Relaxed structures from a DFT study of Sc on Si's site at the stacking fault (4,1) on (0001) in SiC (P63mc); 4H polytype

They can include metastable forms, forms that only their symmetry keeps from distorting, and reference structures, such as a clean host or a free molecule. Many lattices were held, and may come from another functional. Learned potentials proposed many of the starting structures, and made any amorphous part.

A periodic cell with the fault and a point defect at one site (108 C, 1 Sc and 107 Si atoms, charge -1), relaxed in r2SCAN:
216
Lattice="9.2277 -5.3276 0 0 10.6552 0 0 0 22.6585" pbc="T T T"
Si 4.614 -2.664 0.003
Si 7.69 -2.664 0.002
Si 0 0 0.002
Si 3.076 0 0.002
Si 6.152 0 0.003
Si 1.538 2.663 0.002
Si 4.614 2.664 0.002
Si 7.69 2.664 0.003
Si 0 5.327 0.003
Si 3.076 5.327 0.003
Si 6.152 5.328 0.003
Si 1.538 7.991 0.002
C 4.614 -2.664 1.894
C 7.69 -2.664 1.894
C 0 0 1.894
C 3.076 0 1.894
C 6.152 0 1.894
C 1.538 2.664 1.894
C 4.614 2.664 1.894
C 7.69 2.664 1.894
C 0 5.328 1.894
C 3.076 5.328 1.894
C 6.152 5.327 1.894
C 1.538 7.991 1.894
Si 6.152 -3.552 2.518
Si 1.538 -0.888 2.518
Si 4.614 -0.888 2.519
Si 7.69 -0.888 2.518
Si 0 1.776 2.518
Si 3.076 1.776 2.518
Si 6.152 1.775 2.518
Si 1.538 4.44 2.519
Si 4.613 4.44 2.518
Si 7.69 4.44 2.519
Si -0.001 7.104 2.518
Si 3.076 7.104 2.518
C 1.538 -0.888 4.401
C 4.615 -0.889 4.402
C 7.691 -0.887 4.4
C 0 1.776 4.401
C 3.076 1.776 4.401
C 6.152 1.774 4.4
C 9.227 1.776 4.4
C 1.538 4.441 4.402
C 4.613 4.44 4.4
C 7.689 4.439 4.402
C 3.077 7.104 4.4
C 6.152 7.102 4.4
Si 7.69 -4.44 5.035
Si 3.076 -1.776 5.035
Si 6.155 -1.778 5.032
Si 1.538 0.888 5.037
Si 4.614 0.888 5.035
Si 7.69 0.888 5.037
Si 6.148 3.55 5.032
Si 0 3.551 5.035
Si 3.076 3.551 5.035
Si 1.538 6.219 5.032
Si 4.614 6.215 5.036
Si 0 8.879 5.035
C 3.077 -1.775 6.922
C 6.16 -1.781 6.916
C 1.538 0.888 6.925
C 4.614 0.886 6.922
C 7.69 0.888 6.926
C 6.144 3.547 6.916
C 0.002 3.552 6.921
C 3.074 3.552 6.921
C 9.227 3.553 6.921
C 1.538 6.225 6.916
C 4.614 6.215 6.926
C 7.69 6.213 6.921
Si 4.624 -0.894 7.541
Si 7.68 4.433 7.541
Si 1.538 4.451 7.541
Si 6.155 -3.554 7.554
Si 1.538 -0.888 7.556
Si 7.693 -0.89 7.554
Si 0.001 1.775 7.556
Si 3.075 1.775 7.557
Si 6.149 1.773 7.554
Si 4.611 4.438 7.554
Si 0 7.107 7.554
Si 3.076 7.107 7.554
C 1.538 -0.887 9.437
C 4.635 -0.901 9.405
C 7.697 -0.89 9.437
C 0.002 1.775 9.437
C 3.074 1.775 9.437
C 6.147 1.771 9.437
C 9.226 1.782 9.437
C 4.607 4.437 9.437
C 7.669 4.427 9.405
C 1.538 4.464 9.405
C 3.078 7.11 9.437
C 6.157 7.098 9.437
Si 4.623 -2.666 10.067
Si 7.696 -2.668 10.071
Si 3.104 -0.017 10.058
Si 6.158 -0.007 10.067
Si 1.538 2.696 10.058
Si 4.608 2.66 10.071
Si 7.681 2.662 10.067
Si 0.003 5.335 10.067
Si 3.073 5.335 10.067
Si 6.147 5.32 10.067
Si 9.2 5.311 10.057
Si 1.538 7.998 10.071
C 3.25 -0.101 11.881
C 1.538 2.864 11.881
C 9.054 5.227 11.881
C 7.697 -2.668 11.956
C 6.185 -0.009 11.956
C 9.219 0.032 11.956
C 7.666 2.639 11.956
C 4.608 2.659 11.957
C 6.119 5.318 11.956
C 3.085 5.36 11.956
C 1.538 7.998 11.957
C 4.638 7.967 11.956
Si 3.106 -1.788 12.568
Si 6.161 -1.782 12.579
Sc 1.538 0.887 12.594
Si 4.639 0.868 12.568
Si 7.69 0.887 12.579
Si 6.143 3.546 12.579
Si 9.199 3.54 12.568
Si 0.005 3.582 12.568
Si 3.071 3.582 12.568
Si 1.538 6.226 12.579
Si 4.614 6.215 12.579
Si 7.665 6.195 12.568
C 7.691 -4.441 14.473
C 3.076 -1.776 14.473
C 6.153 -1.777 14.473
C 4.613 0.887 14.473
C 7.69 0.888 14.474
C 0.001 3.551 14.473
C 3.076 3.551 14.473
C 6.152 3.551 14.473
C 1.538 6.216 14.474
C 4.614 6.215 14.474
C 0 8.88 14.473
C 1.538 0.887 14.707
Si 4.612 -0.887 15.1
Si 7.692 -0.889 15.099
Si -0.001 1.776 15.138
Si 3.077 1.776 15.138
Si 6.151 1.774 15.099
Si 1.538 4.437 15.1
Si 4.612 4.438 15.099
Si 7.692 4.44 15.1
Si 0 7.105 15.099
Si 3.077 7.105 15.099
Si 6.154 7.101 15.099
Si 1.538 9.765 15.138
C 6.149 -3.551 16.999
C 9.207 -3.54 17.034
C 4.612 -0.887 17.002
C 7.688 -0.886 16.999
C 3.098 1.788 17.034
C 6.155 1.776 16.999
C 1.538 4.437 17.002
C 4.616 4.441 16.999
C 7.692 4.44 17.002
C 0 7.1 16.999
C 3.077 7.1 16.999
C 1.538 9.742 17.034
Si 6.151 -1.775 17.623
Si 9.223 -1.772 17.636
Si 1.538 0.887 17.614
Si 4.621 0.889 17.636
Si 7.69 0.888 17.623
Si 9.226 3.545 17.636
Si 3.081 3.556 17.636
Si 6.154 3.552 17.623
Si 1.538 6.213 17.624
Si 4.614 6.215 17.623
Si 7.684 6.217 17.636
Si 3.078 8.873 17.636
C 3.081 -1.778 19.53
C 6.153 -1.777 19.522
C 1.538 0.888 19.52
C 4.618 0.885 19.53
C 7.69 0.888 19.521
C 9.223 3.549 19.53
C 0.001 3.556 19.53
C 3.076 3.556 19.53
C 6.151 3.551 19.522
C 1.538 6.217 19.522
C 4.614 6.215 19.521
C 7.686 6.212 19.53
Si 1.538 -0.887 20.141
Si 4.617 -0.89 20.147
Si 7.69 -0.887 20.144
Si 0.001 1.775 20.141
Si 3.075 1.775 20.141
Si 6.153 1.775 20.145
Si 1.538 4.442 20.147
Si 4.614 4.44 20.144
Si 7.687 4.438 20.147
Si -0.001 7.102 20.144
Si 3.077 7.102 20.144
Si 6.151 7.103 20.144
C 6.151 -3.552 22.032
C 1.538 -0.888 22.031
C 4.615 -0.888 22.034
C 7.689 -0.887 22.032
C 0 1.776 22.031
C 3.076 1.776 22.031
C 6.153 1.776 22.032
C 1.538 4.44 22.034
C 4.615 4.44 22.032
C 7.689 4.439 22.034
C 0 7.102 22.032
C 3.076 7.102 22.032

A periodic cell with the fault and a point defect at one site (108 C, 1 Sc and 107 Si atoms, charge -1), relaxed in r2SCAN:
216
Lattice="9.2277 -5.3276 0 0 10.6552 0 0 0 22.6585" pbc="T T T"
Si 4.613 -2.664 0.001
Si 7.689 -2.664 0.002
Si -0.001 0 0.002
Si 3.075 0 0.002
Si 6.151 0 -0.001
Si 1.537 2.663 0.002
Si 4.613 2.664 0.001
Si 7.689 2.664 0.002
Si -0.001 5.328 0.001
Si 3.075 5.328 -0.001
Si 6.151 5.328 0.002
Si 1.537 7.991 0.002
C 4.614 -2.664 1.89
C 7.689 -2.664 1.891
C -0.001 0 1.892
C 3.075 0 1.891
C 6.151 0 1.885
C 1.537 2.664 1.891
C 4.613 2.663 1.89
C 7.689 2.664 1.891
C -0.001 5.328 1.89
C 3.075 5.328 1.885
C 6.151 5.328 1.891
C 1.537 7.991 1.891
Si 6.151 -3.552 2.519
Si 1.537 -0.888 2.52
Si 4.615 -0.887 2.514
Si 7.687 -0.886 2.514
Si -0.001 1.776 2.52
Si 3.075 1.776 2.519
Si 6.151 1.774 2.514
Si 1.539 4.441 2.514
Si 4.611 4.44 2.514
Si 7.689 4.44 2.52
Si -0.001 7.104 2.519
Si 3.076 7.101 2.514
C 6.152 -3.552 4.4
C 1.54 -0.889 4.4
C 4.618 -0.888 4.393
C 7.687 -0.884 4.392
C 0 1.778 4.4
C 3.075 1.775 4.4
C 6.149 1.771 4.393
C 1.54 4.443 4.393
C 4.609 4.44 4.393
C 7.687 4.438 4.4
C 0 7.104 4.4
C 3.078 7.099 4.393
Si 7.69 -4.44 5.04
Si 3.085 -1.782 5.023
Si 6.154 -1.776 5.035
Si 1.537 0.888 5.039
Si 4.612 0.885 5.035
Si 7.688 0.89 5.035
Si 6.142 3.546 5.023
Si 0 3.563 5.023
Si 3.073 3.552 5.035
Si 1.539 6.218 5.035
Si 4.615 6.213 5.035
Si 0 8.88 5.039
C 7.692 -4.441 6.925
C 3.098 -1.789 6.893
C 6.159 -1.777 6.924
C 1.536 0.887 6.925
C 4.609 0.882 6.924
C 7.687 0.894 6.924
C 6.13 3.539 6.893
C 0 3.577 6.893
C 3.069 3.551 6.924
C 1.541 6.222 6.924
C 4.618 6.21 6.924
C 0 8.881 6.925
Si 1.567 -0.905 7.544
Si 0 1.809 7.544
Si 7.661 4.423 7.544
Si 6.158 -3.555 7.556
Si 4.62 -0.895 7.553
Si 7.693 -0.879 7.554
Si 3.07 1.772 7.556
Si 6.143 1.774 7.553
Si 1.535 4.448 7.554
Si 4.608 4.433 7.554
Si 0 7.11 7.556
Si 3.085 7.101 7.554
C 6.159 -3.556 9.441
C 1.713 -0.989 9.367
C 4.647 -0.897 9.441
C 7.681 -0.855 9.442
C 3.069 1.772 9.441
C 6.128 1.751 9.441
C 0 1.978 9.367
C 7.514 4.338 9.367
C 4.581 4.431 9.442
C 1.547 4.472 9.442
C 0 7.111 9.441
C 3.1 7.079 9.442
Si 4.623 -2.669 10.064
Si 7.695 -2.633 10.054
Sc 0 0 10.074
Si 3.1 -0.02 10.054
Si 6.152 0 10.066
Si 1.533 2.695 10.054
Si 4.605 2.658 10.064
Si 7.66 2.652 10.054
Si 0 5.338 10.064
Si 3.076 5.327 10.066
Si 6.127 5.308 10.054
Si 1.567 7.98 10.054
C 4.615 -2.665 11.959
C 7.69 -2.665 11.96
C 3.075 0 11.96
C 6.152 0 11.962
C 1.538 2.663 11.959
C 4.613 2.663 11.959
C 7.69 2.664 11.959
C 0 5.328 11.959
C 3.076 5.327 11.962
C 6.152 5.328 11.959
C 1.537 7.991 11.96
C 0 0 12.186
Si 7.691 -4.441 12.619
Si 3.074 -1.775 12.579
Si 6.153 -1.777 12.581
Si 1.537 0.887 12.619
Si 4.612 0.887 12.581
Si 7.69 0.89 12.581
Si 0 3.549 12.579
Si 3.074 3.55 12.581
Si 6.154 3.553 12.579
Si 1.538 6.217 12.581
Si 4.616 6.215 12.581
Si 0 8.88 12.619
C 7.67 -4.428 14.511
C 3.075 -1.776 14.476
C 6.148 -1.776 14.477
C 1.558 0.899 14.511
C 4.616 0.89 14.477
C 7.691 0.885 14.477
C 0 3.55 14.476
C 3.079 3.552 14.477
C 6.153 3.552 14.476
C 1.537 6.212 14.477
C 4.612 6.218 14.477
C 0 8.856 14.511
Si 6.143 -3.547 15.118
Si 1.537 -0.888 15.11
Si 4.612 -0.886 15.101
Si 7.688 -0.89 15.101
Si 0 1.775 15.11
Si 3.085 1.781 15.118
Si 6.154 1.776 15.101
Si 1.539 4.437 15.101
Si 4.615 4.442 15.101
Si 7.69 4.44 15.11
Si 0 7.093 15.118
Si 3.073 7.103 15.101
C 6.144 -3.548 17.011
C 1.538 -0.889 17.006
C 4.612 -0.886 17
C 7.688 -0.89 16.999
C -0.001 1.776 17.006
C 3.082 1.78 17.011
C 6.153 1.776 17
C 1.538 4.438 17
C 4.614 4.441 17
C 7.689 4.439 17.006
C 0 7.095 17.011
C 3.074 7.103 17
Si 7.687 -4.439 17.627
Si 3.075 -1.776 17.627
Si 6.149 -1.774 17.629
Si 1.54 0.889 17.627
Si 4.616 0.889 17.629
Si 7.689 0.885 17.629
Si -0.001 3.551 17.626
Si 3.078 3.553 17.629
Si 6.152 3.552 17.627
Si 1.538 6.213 17.629
Si 4.611 6.216 17.629
Si 0 8.877 17.627
C 7.689 -4.44 19.521
C 3.076 -1.776 19.52
C 6.151 -1.775 19.522
C 1.538 0.888 19.521
C 4.614 0.887 19.522
C 7.688 0.887 19.522
C -0.001 3.552 19.52
C 3.075 3.553 19.522
C 6.151 3.551 19.52
C 1.538 6.215 19.522
C 4.612 6.215 19.522
C -0.001 8.879 19.521
Si 6.151 -3.552 20.143
Si 1.537 -0.888 20.143
Si 4.613 -0.888 20.144
Si 7.689 -0.888 20.144
Si -0.001 1.776 20.143
Si 3.076 1.776 20.143
Si 6.151 1.776 20.144
Si 1.537 4.439 20.144
Si 4.613 4.439 20.144
Si 7.689 4.439 20.143
Si -0.001 7.103 20.143
Si 3.075 7.103 20.144
C 6.151 -3.552 22.028
C 1.537 -0.888 22.029
C 4.612 -0.888 22.028
C 7.689 -0.888 22.028
C -0.001 1.776 22.029
C 3.075 1.776 22.028
C 6.151 1.776 22.028
C 1.537 4.439 22.028
C 4.614 4.439 22.028
C 7.689 4.44 22.029
C -0.001 7.103 22.028
C 3.075 7.104 22.028

A periodic cell with the fault and a point defect at one site (108 C, 1 Sc and 107 Si atoms, charge -1), relaxed in r2SCAN:
216
Lattice="9.2277 -5.3276 0 0 10.6552 0 0 0 22.6585" pbc="T T T"
Si 7.688 -2.663 0.005
Si 0.001 -0.001 0.003
Si 3.076 0 0.002
Si 6.152 -0.001 0.003
Si 9.226 0 0.005
Si 1.539 2.663 0.002
Si 4.614 2.663 0.002
Si 7.692 2.665 0.005
Si 3.076 5.327 0.003
Si 6.155 5.328 0.005
Si 1.539 7.988 0.005
Si 4.614 7.988 0.005
C 7.689 -2.663 1.899
C 0.001 -0.001 1.897
C 3.077 -0.001 1.897
C 6.153 -0.001 1.897
C 1.539 2.663 1.897
C 4.615 2.663 1.897
C 7.692 2.664 1.9
C -0.001 5.328 1.899
C 3.077 5.327 1.897
C 6.154 5.328 1.9
C 1.539 7.989 1.899
C 4.614 7.989 1.899
Si 6.153 -3.552 2.521
Si 1.539 -0.889 2.519
Si 4.615 -0.889 2.519
Si 7.69 -0.888 2.521
Si 0.001 1.775 2.519
Si 3.077 1.775 2.519
Si 6.153 1.775 2.519
Si 1.539 4.439 2.519
Si 4.615 4.439 2.519
Si 7.692 4.44 2.521
Si 0.001 7.103 2.521
Si 3.077 7.102 2.521
C 6.153 -3.552 4.406
C 1.539 -0.888 4.404
C 4.615 -0.888 4.404
C 7.691 -0.888 4.406
C 0.001 1.775 4.405
C 3.077 1.775 4.405
C 6.153 1.775 4.404
C 1.539 4.439 4.404
C 4.615 4.439 4.404
C 7.691 4.439 4.406
C 0.001 7.103 4.406
C 3.077 7.103 4.406
Si 7.691 -4.44 5.038
Si 3.077 -1.776 5.035
Si 6.153 -1.777 5.037
Si 1.539 0.887 5.036
Si 4.615 0.887 5.037
Si 7.691 0.887 5.038
Si 0.002 3.551 5.035
Si 3.077 3.551 5.036
Si 6.152 3.551 5.035
Si 1.539 6.215 5.038
Si 4.615 6.215 5.037
Si 0.001 8.879 5.038
C 7.691 -4.441 6.927
C 3.077 -1.774 6.923
C 6.154 -1.777 6.927
C 1.539 0.887 6.926
C 4.615 0.887 6.926
C 7.691 0.887 6.927
C 0.003 3.55 6.923
C 6.151 3.55 6.923
C 3.077 3.551 6.926
C 1.539 6.216 6.927
C 4.615 6.215 6.927
C 0.001 8.878 6.927
Si 6.153 -3.552 7.556
Si 1.54 -0.888 7.553
Si 4.615 -0.888 7.553
Si 7.695 -0.891 7.551
Si 0.002 1.775 7.553
Si 3.077 1.775 7.555
Si 6.152 1.775 7.553
Si 1.539 4.439 7.553
Si 4.615 4.438 7.553
Si 7.687 4.437 7.551
Si 0.001 7.103 7.556
Si 3.077 7.107 7.551
C 6.153 -3.552 9.44
C 1.538 -0.888 9.434
C 4.616 -0.887 9.434
C 7.699 -0.893 9.428
C 0.001 1.774 9.434
C 3.077 1.775 9.437
C 6.152 1.774 9.434
C 1.54 4.439 9.434
C 4.613 4.439 9.434
C 7.682 4.434 9.428
C 0.001 7.103 9.44
C 3.077 7.112 9.428
Si 4.615 -2.66 10.069
Si 7.694 -2.667 10.069
Si 3.077 0 10.071
Si 6.163 -0.006 10.055
Si 1.539 2.663 10.071
Si 4.614 2.663 10.071
Si 7.687 2.661 10.069
Si 0.004 5.325 10.069
Si 3.077 5.339 10.055
Si 6.149 5.325 10.069
Si 9.219 5.321 10.055
Si 1.539 7.995 10.069
C 6.173 -0.013 11.92
C 9.207 5.314 11.92
C 3.077 5.351 11.92
C 4.616 -2.657 11.952
C 7.696 -2.669 11.952
C 3.077 0.001 11.952
C 1.54 2.662 11.952
C 4.613 2.662 11.952
C 7.685 2.658 11.952
C 0.008 5.325 11.952
C 6.146 5.325 11.952
C 1.537 7.998 11.952
Si 3.077 -1.769 12.586
Si 6.162 -1.778 12.581
Si 1.51 0.871 12.572
Si 4.643 0.871 12.572
Si 7.696 0.88 12.581
Si 0.007 3.547 12.586
Si 6.146 3.547 12.587
Si 9.219 3.549 12.581
Si 3.076 3.583 12.572
Si 1.542 6.223 12.581
Si 4.611 6.224 12.581
Si 7.684 6.208 12.581
C 1.363 0.786 14.396
C 4.789 0.786 14.396
C 3.076 3.753 14.396
C 3.076 -1.767 14.472
C 6.177 -1.801 14.469
C 7.724 0.878 14.469
C 0.008 3.547 14.472
C 6.144 3.547 14.472
C 9.203 3.526 14.469
C 1.53 6.249 14.469
C 4.623 6.249 14.469
C 7.656 6.205 14.469
Si 6.152 -3.552 15.097
Si 9.202 -3.576 15.086
Si 4.647 -0.899 15.087
Si 7.7 -0.894 15.097
Sc 3.076 1.775 15.112
Si 6.177 1.752 15.087
Si 7.68 4.433 15.097
Si 1.546 4.473 15.086
Si 4.607 4.473 15.087
Si 0.001 7.103 15.097
Si 3.076 7.114 15.097
Si 1.505 9.756 15.086
C 6.152 -3.553 16.996
C 4.618 -0.887 16.996
C 7.691 -0.889 16.996
C 0 1.771 16.996
C 6.153 1.771 16.996
C 1.541 4.441 16.996
C 4.611 4.441 16.996
C 7.688 4.438 16.996
C 0 7.103 16.996
C 3.076 7.104 16.996
C 1.535 9.768 16.996
C 3.076 1.775 17.222
Si 7.69 -4.44 17.621
Si 3.076 -1.772 17.617
Si 6.152 -1.777 17.622
Si 7.69 0.887 17.622
Si 0.004 3.549 17.617
Si 6.148 3.549 17.617
Si 1.538 6.215 17.622
Si 4.614 6.215 17.621
Si 0 8.879 17.621
Si 1.535 0.886 17.66
Si 4.617 0.886 17.66
Si 3.076 3.554 17.66
C 3.076 -1.773 19.521
C 6.155 -1.779 19.522
C 7.693 0.886 19.522
C 0.003 3.549 19.521
C 6.149 3.549 19.521
C 9.225 3.549 19.521
C 1.538 6.218 19.521
C 4.614 6.219 19.521
C 7.686 6.213 19.521
C 1.517 0.875 19.556
C 4.635 0.875 19.556
C 3.076 3.575 19.556
Si 6.152 -3.553 20.14
Si 7.693 -0.89 20.14
Si 3.076 1.775 20.131
Si 7.687 4.437 20.14
Si 0 7.103 20.14
Si 3.076 7.106 20.14
Si 9.222 -3.555 20.151
Si 4.619 -0.893 20.152
Si 6.158 1.773 20.152
Si 1.537 4.445 20.151
Si 4.615 4.445 20.152
Si 1.533 9.762 20.152
C 6.152 -3.553 22.033
C 9.224 -3.55 22.04
C 4.614 -0.894 22.04
C 7.69 -0.888 22.032
C 3.076 1.775 22.032
C 6.157 1.778 22.041
C 1.534 4.441 22.04
C 4.619 4.442 22.04
C 7.691 4.439 22.033
C 0 7.103 22.033
C 3.076 7.102 22.032
C 1.538 9.762 22.04

A periodic cell with the fault and a point defect at one site (108 C, 1 Sc and 107 Si atoms, charge -1), relaxed in r2SCAN:
216
Lattice="9.2277 -5.3276 0 0 10.6552 0 0 0 22.6585" pbc="T T T"
Si 7.688 -2.662 -0.001
Si 0 0 0.001
Si 3.076 0.003 0.006
Si 6.152 0 0.001
Si 9.226 0.001 -0.001
Si 1.54 2.663 0.006
Si 4.612 2.663 0.006
Si 7.691 2.666 -0.001
Si 3.076 5.328 0.001
Si 6.154 5.329 -0.001
Si 1.538 7.99 -0.001
Si 4.613 7.99 -0.001
C 7.686 -2.66 1.884
C 0.001 0.001 1.887
C 3.076 0.002 1.896
C 6.151 0.001 1.887
C 9.224 0.002 1.884
C 1.54 2.663 1.896
C 4.612 2.663 1.896
C 7.693 2.667 1.884
C 3.076 5.327 1.887
C 6.156 5.329 1.884
C 1.539 7.988 1.884
C 4.613 7.988 1.884
Si 6.152 -3.551 2.516
Si 9.222 -3.548 2.513
Si 4.614 -0.894 2.514
Si 7.688 -0.886 2.519
Si 3.076 1.776 2.546
Si 6.158 1.779 2.514
Si 1.533 4.444 2.514
Si 4.62 4.443 2.514
Si 7.692 4.441 2.519
Si 0 7.104 2.516
Si 3.076 7.101 2.519
Si 1.538 9.761 2.514
C 6.152 -3.552 4.396
C 9.213 -3.546 4.384
C 4.616 -0.903 4.384
C 7.688 -0.887 4.402
C 3.076 1.776 4.447
C 6.166 1.782 4.384
C 1.526 4.449 4.384
C 4.626 4.449 4.384
C 7.692 4.441 4.402
C 0 7.104 4.396
C 3.076 7.101 4.402
C 1.536 9.752 4.384
Si 3.076 -1.775 5.032
Si 6.154 -1.781 5.04
Si 1.496 0.864 5.031
Si 4.655 0.864 5.031
Si 7.696 0.889 5.04
Si 9.226 3.546 5.04
Si 0.001 3.551 5.032
Si 3.076 3.599 5.031
Si 6.151 3.551 5.032
Si 1.535 6.22 5.04
Si 4.617 6.22 5.04
Si 7.684 6.216 5.04
C 1.336 0.771 6.848
C 4.816 0.771 6.847
C 3.076 3.785 6.848
C 3.076 -1.769 6.924
C 6.177 -1.806 6.931
C 7.728 0.881 6.931
C 0.006 3.548 6.924
C 6.145 3.548 6.924
C 9.203 3.522 6.932
C 7.651 6.208 6.931
C 1.525 6.252 6.931
C 4.627 6.252 6.932
Si 9.197 -3.571 7.541
Si 4.646 -0.905 7.541
Si 7.697 -0.893 7.548
Sc 3.076 1.775 7.478
Si 6.183 1.757 7.541
Si 7.682 4.435 7.548
Si 1.539 4.476 7.541
Si 4.613 4.475 7.541
Si 3.076 7.112 7.548
Si 1.506 9.75 7.541
Si 6.152 -3.552 7.559
Si 0 7.103 7.559
C 9.226 -3.552 9.442
C 4.614 -0.89 9.442
C 7.691 -0.889 9.443
C 6.153 1.776 9.442
C 1.537 4.44 9.442
C 4.615 4.44 9.442
C 7.688 4.438 9.443
C 3.076 7.105 9.443
C 1.538 9.765 9.442
C 6.152 -3.552 9.451
C 0 7.103 9.451
C 3.076 1.776 9.619
Si 4.613 -2.662 10.067
Si 7.692 -2.665 10.067
Si 0.002 0.001 10.062
Si 3.076 0.006 10.089
Si 6.15 0 10.062
Si 1.544 2.66 10.089
Si 4.608 2.66 10.089
Si 7.688 2.663 10.067
Si 0.001 5.326 10.067
Si 3.076 5.325 10.062
Si 6.15 5.326 10.068
Si 1.539 7.993 10.067
C 7.689 -2.662 11.963
C 0.001 0 11.959
C 3.076 -0.02 11.986
C 6.151 0 11.96
C 9.225 0 11.963
C 1.521 2.673 11.986
C 4.631 2.673 11.986
C 7.691 2.666 11.963
C 3.076 5.326 11.959
C 6.155 5.327 11.963
C 1.539 7.989 11.963
C 4.613 7.989 11.963
Si 7.692 -4.439 12.581
Si 6.15 -1.776 12.581
Si 9.222 -1.773 12.594
Si 1.54 0.888 12.586
Si 4.612 0.888 12.586
Si 7.688 0.889 12.581
Si 3.076 3.55 12.586
Si 6.158 3.555 12.594
Si 1.538 6.213 12.581
Si 4.614 6.213 12.581
Si 0.002 8.88 12.581
Si 3.076 8.872 12.594
C 7.691 -4.439 14.474
C 6.151 -1.776 14.474
C 9.222 -1.773 14.484
C 1.537 0.887 14.479
C 4.615 0.887 14.479
C 7.689 0.888 14.474
C 3.076 3.552 14.479
C 6.158 3.555 14.484
C 1.538 6.214 14.474
C 4.614 6.214 14.474
C 0.001 8.88 14.474
C 3.076 8.873 14.484
Si 6.152 -3.552 15.101
Si 1.539 -0.889 15.104
Si 4.613 -0.889 15.104
Si 7.687 -0.886 15.105
Si 0 1.777 15.104
Si 3.076 1.776 15.103
Si 6.152 1.777 15.104
Si 1.537 4.439 15.103
Si 4.615 4.439 15.104
Si 7.693 4.441 15.105
Si 0 7.103 15.101
Si 3.076 7.1 15.105
C 6.152 -3.552 16.996
C 1.538 -0.888 16.998
C 4.614 -0.888 16.998
C 7.688 -0.887 16.999
C 0 1.776 16.998
C 3.076 1.776 16.998
C 6.152 1.776 16.998
C 1.538 4.44 16.997
C 4.614 4.44 16.998
C 7.692 4.441 16.999
C 0 7.104 16.996
C 3.076 7.102 16.999
Si 7.69 -4.439 17.625
Si 3.076 -1.776 17.625
Si 6.151 -1.776 17.625
Si 1.538 0.888 17.626
Si 4.614 0.888 17.626
Si 7.689 0.889 17.625
Si 0 3.552 17.625
Si 3.076 3.552 17.625
Si 6.152 3.552 17.625
Si 1.538 6.215 17.625
Si 4.614 6.215 17.625
Si 0.001 8.88 17.625
C 7.69 -4.439 19.517
C 3.076 -1.776 19.517
C 6.151 -1.776 19.517
C 1.538 0.888 19.518
C 4.614 0.888 19.518
C 7.689 0.889 19.517
C 0 3.552 19.517
C 3.076 3.552 19.518
C 6.152 3.552 19.517
C 1.537 6.215 19.516
C 4.614 6.215 19.517
C 0.001 8.88 19.517
Si 6.152 -3.551 20.141
Si 1.538 -0.888 20.143
Si 4.613 -0.888 20.143
Si 7.689 -0.887 20.141
Si 0 1.777 20.143
Si 3.076 1.776 20.143
Si 6.152 1.777 20.143
Si 1.538 4.44 20.143
Si 4.614 4.44 20.143
Si 7.69 4.44 20.141
Si 0 7.104 20.141
Si 3.076 7.103 20.141
C 6.152 -3.551 22.022
C 1.539 -0.887 22.027
C 4.613 -0.887 22.027
C 7.689 -0.887 22.022
C 0.001 1.777 22.027
C 3.076 1.776 22.027
C 6.151 1.777 22.027
C 1.538 4.439 22.027
C 4.614 4.439 22.027
C 7.691 4.441 22.022
C 0 7.104 22.022
C 3.076 7.103 22.022
